Relaxed point defects in Ti3Ga2N (P4132)

Each is one defect in a periodic cell, named by the atoms that it adds and removes. Nearby atoms may have rearranged, and its site needn't be the most stable one. Unless it was free, the lattice is the bulk crystal's, which may come from another functional.

One interstitial O atom (Ga32N16OTi48), relaxed in r2SCAN with the lattice free:
97
Lattice="-6.8529 -6.8514 -6.8529 -6.8514 -6.8529 6.8529 -6.8529 6.8529 6.8514" pbc="T T T"
Ti -8.27 -7.111 -4.309
Ti -5.893 -5.503 -3.746
Ti -9.484 -4.896 -3.161
O -6.478 -3.797 -3.077
N -7.751 -6.025 -2.589
Ti -4.772 -3.127 -2.491
Ti -7.148 -4.383 -1.371
Ga -11.507 -5.632 -1.246
Ti -8.853 -6.594 -0.848
N -5.99 -2.525 -0.848
Ga -9.786 -3.933 -0.501
Ti -11.12 -8.295 -0.3
Ti -11.116 -1.452 -0.306
Ti -4.249 -1.422 -0.28
Ti -7.711 -2.005 0.237
Ga -13.221 -6.359 0.457
Ti -12.231 -10.566 0.771
N -9.417 -7.723 0.846
Ti -12.258 -3.704 0.842
Ti -5.404 -3.706 0.816
N -9.405 -0.867 0.835
N -2.555 -0.858 0.849
Ga -8.08 -4.66 1.237
Ti -10.559 -6.012 1.431
Ti -10.535 0.827 1.399
Ti -3.701 0.845 1.421
Ti -10.015 -9.418 1.984
Ti -9.99 -2.583 1.968
Ti -3.149 -2.574 1.974
Ga -12.455 -8.047 2.161
Ga -12.468 -1.258 2.173
Ga -5.62 -1.23 2.18
Ti -15.142 -7.093 2.542
N -4.281 -4.282 2.548
Ti -8.285 -7.138 2.562
N -11.127 -4.289 2.553
Ti -8.28 -0.273 2.552
Ga -14.41 -9.57 2.696
Ga -14.186 -2.94 2.926
Ga -7.327 -2.942 2.919
Ti -12.838 -5.405 3.133
Ti -5.988 -5.42 3.133
Ti -5.997 1.434 3.131
Ti -16.266 -4.859 3.678
Ti -9.411 -4.87 3.683
Ti -9.438 1.982 3.683
Ga -10.754 -7.342 3.912
Ga -10.746 -0.504 3.887
Ga -3.917 -0.5 3.894
N -14.558 -5.985 4.264
N -7.7 -6.001 4.268
Ti -11.708 -3.154 4.265
Ti -4.856 -3.154 4.258
N -7.706 0.859 4.259
Ti -4.87 3.697 4.267
Ga -15.898 -2.201 4.633
Ga -9.044 -2.205 4.621
Ga -15.933 -9.035 4.651
Ti -6.575 -0.862 4.838
Ti -13.422 -0.837 4.849
Ti -13.414 -7.644 4.875
Ti -13.974 -4.279 5.397
Ti -7.12 -4.29 5.384
Ti -7.121 2.565 5.397
Ga -18.348 -5.628 5.599
Ga -11.499 -5.621 5.611
Ga -11.469 1.194 5.637
Ti -15.685 -6.574 5.985
Ti -8.821 -6.569 5.991
N -12.846 -2.57 5.972
N -5.989 -2.57 5.964
Ti -8.83 0.274 5.968
N -5.986 4.278 5.978
Ga -16.628 -3.915 6.335
Ga -9.796 -3.907 6.338
Ga -9.771 2.943 6.36
Ti -11.137 -1.445 6.556
Ti -14.554 -1.995 7.103
Ti -7.711 -1.986 7.072
Ti -7.692 4.863 7.116
Ga -20.047 -6.373 7.32
Ga -13.212 -6.358 7.33
Ga -13.218 0.47 7.334
Ti -12.267 -3.7 7.692
N -9.439 -0.836 7.666
Ga -8.092 -4.673 8.026
Ga -14.925 -4.656 8.06
Ga -8.07 2.209 8.061
Ti -10.549 0.862 8.276
Ti -10.034 -2.564 8.816
Ga -12.485 -1.231 9.035
N -17.954 -4.285 9.355
N -11.142 -4.286 9.401
Ga -14.187 -2.949 9.773
Ga -10.768 -0.479 10.737
Ga -15.868 -2.195 11.491
Ti -13.422 -0.864 11.7
